Relaxed structures: WSTe on ZrSSe

In the stack, the two sheets are strained by up to about 3% to share a cell.

The stack (S16Se7Te9W9Zr7), relaxed in r2SCAN+rVV10:
48
Lattice="9.967 0 0 -4.9835 8.6316 0 0 0 24.0487" pbc="T T F"
S 4.27 0.824 7.013
S 0.712 2.054 7.013
S 7.12 3.286 7.013
S 3.561 4.522 7.013
S 0 5.754 7.015
S -3.561 6.988 7.013
S 2.85 8.222 7.013
Zr 0 0 8.384
Zr 6.408 1.235 8.383
Zr 2.848 2.465 8.383
Zr -0.71 3.697 8.384
Zr 5.694 4.932 8.381
Zr 2.137 6.167 8.383
Zr -1.426 7.398 8.383
Se 2.137 0.415 9.997
Se 8.544 1.643 10
Se 4.986 2.878 10
Se 1.421 4.106 9.994
Se -2.141 5.346 9.992
Se 4.272 6.574 9.999
Se 0.716 7.809 9.986
Te 0.312 2.089 13.661
Te 3.63 2.087 13.662
Te 6.952 2.089 13.662
Te -1.346 4.963 13.67
Te 1.974 4.971 13.668
Te 5.295 4.965 13.66
Te -3.013 7.837 13.666
Te 0.306 7.843 13.676
Te 3.629 7.846 13.663
W 0.31 0.17 15.574
W 3.629 0.171 15.579
W 6.954 0.172 15.578
W -1.351 3.045 15.575
W 1.971 3.048 15.575
W 5.292 3.048 15.574
W -3.013 5.922 15.577
W 0.311 5.924 15.581
W 3.634 5.926 15.576
S 0.311 2.088 17.057
S 3.632 2.089 17.058
S 6.954 2.089 17.058
S -1.352 4.964 17.059
S 1.973 4.965 17.059
S 5.293 4.965 17.057
S -3.014 7.842 17.058
S 0.309 7.844 17.06
S 3.633 7.843 17.058
